Relaxed structures: F-43m ZnS(100) on P41212 SiO2(001)

8 cells of ZnS(100) on 5 of SiO2(001), with [001] along [120]; the film is strained by +3.1% and +3.1% in the plane and −3.9% along its normal. The learned potential PET-MAD placed the film on the substrate, for up to three pairs of terminations. DFT then relaxed up to 6 Å on each side of the interface, with the rest of the substrate held and the rest of the film rigid, and the same atoms of each slab alone.

The strained slab of F-43m ZnS(100) alone (56 S and 56 Zn atoms), relaxed in r2SCAN+rVV10:
112
Lattice="4.9536 9.9073 0 -9.9073 4.9536 0 0 0 30.24" pbc="T T F"
Zn -0.415 2.587 7.165
Zn -5.367 5.063 7.168
Zn 2.063 7.54 7.168
Zn -2.891 10.017 7.167
S 0.256 0.574 7.324
S -4.696 3.05 7.326
S -1.084 4.599 7.325
S 2.735 5.528 7.325
S -6.038 7.075 7.326
S -2.219 8.004 7.326
S 1.392 9.552 7.325
S -3.562 12.029 7.324
Zn -2.888 3.821 8.655
Zn 0.828 5.059 8.655
Zn -7.843 6.299 8.654
Zn -4.126 7.537 8.655
Zn -0.413 8.776 8.656
Zn 3.303 10.013 8.655
Zn -5.365 11.253 8.655
Zn -1.65 12.489 8.655
S -2.256 1.968 9.967
S 1.434 3.199 9.966
S -7.212 4.446 9.966
S -3.519 5.675 9.968
S 0.22 6.921 9.967
S 3.91 8.152 9.967
S -4.734 9.4 9.966
S -1.043 10.629 9.966
Zn -1.648 6.299 11.245
Zn -6.603 8.776 11.244
Zn 0.828 11.253 11.245
Zn -4.126 13.73 11.244
Zn -0.411 2.583 11.266
Zn -5.365 5.06 11.266
Zn 2.066 7.537 11.266
Zn -2.888 10.014 11.266
S 0.207 0.726 12.544
S -4.746 3.203 12.544
S -1.031 4.441 12.544
S 2.684 5.68 12.544
S -5.985 6.918 12.544
S -2.269 8.156 12.544
S 1.446 9.395 12.544
S -3.508 11.872 12.544
Zn -2.889 3.822 13.834
Zn 0.827 5.06 13.834
Zn -7.842 6.299 13.834
Zn -4.127 7.537 13.834
Zn -0.412 8.776 13.834
Zn 3.303 10.014 13.834
Zn -5.366 11.252 13.834
Zn -1.65 12.491 13.834
S -2.269 1.964 15.125
S 1.446 3.203 15.125
S -7.223 4.441 15.125
S -3.508 5.68 15.125
S 0.207 6.918 15.125
S 3.923 8.156 15.125
S -4.746 9.395 15.125
S -1.031 10.633 15.125
Zn -0.412 2.583 16.415
Zn -5.365 5.06 16.415
Zn -1.65 6.299 16.415
Zn 2.065 7.537 16.415
Zn -6.604 8.776 16.415
Zn -2.889 10.014 16.415
Zn 0.827 11.252 16.415
Zn -4.127 13.729 16.415
S 0.207 0.726 17.705
S -4.746 3.203 17.705
S -1.031 4.441 17.705
S 2.684 5.68 17.705
S -5.985 6.918 17.705
S -2.269 8.156 17.705
S 1.446 9.395 17.705
S -3.508 11.872 17.705
Zn -2.889 3.823 18.998
Zn 0.826 5.061 18.975
Zn -7.843 6.3 18.998
Zn -4.128 7.538 18.975
Zn -0.412 8.777 18.998
Zn 3.303 10.015 18.975
Zn -5.366 11.253 18.998
Zn -1.651 12.492 18.975
S -2.265 1.951 20.284
S 1.441 3.217 20.283
S -7.219 4.428 20.284
S -3.513 5.693 20.283
S 0.212 6.904 20.284
S 3.917 8.17 20.283
S -4.742 9.381 20.284
S -1.036 10.647 20.283
Zn -0.414 2.583 21.59
Zn -5.367 5.06 21.59
Zn -1.651 6.298 21.59
Zn 2.063 7.537 21.59
Zn -6.605 8.775 21.59
Zn -2.89 10.014 21.59
Zn 0.825 11.252 21.59
Zn -4.128 13.729 21.59
S 0.362 0.777 22.92
S -4.592 3.253 22.92
S -1.185 4.388 22.919
S 2.839 5.73 22.92
S -6.139 6.865 22.919
S -2.115 8.207 22.92
S 1.291 9.342 22.919
S -3.662 11.819 22.919
Zn 0.827 5.059 23.075
Zn -4.126 7.536 23.075
Zn 3.304 10.013 23.075
Zn -1.65 12.49 23.075
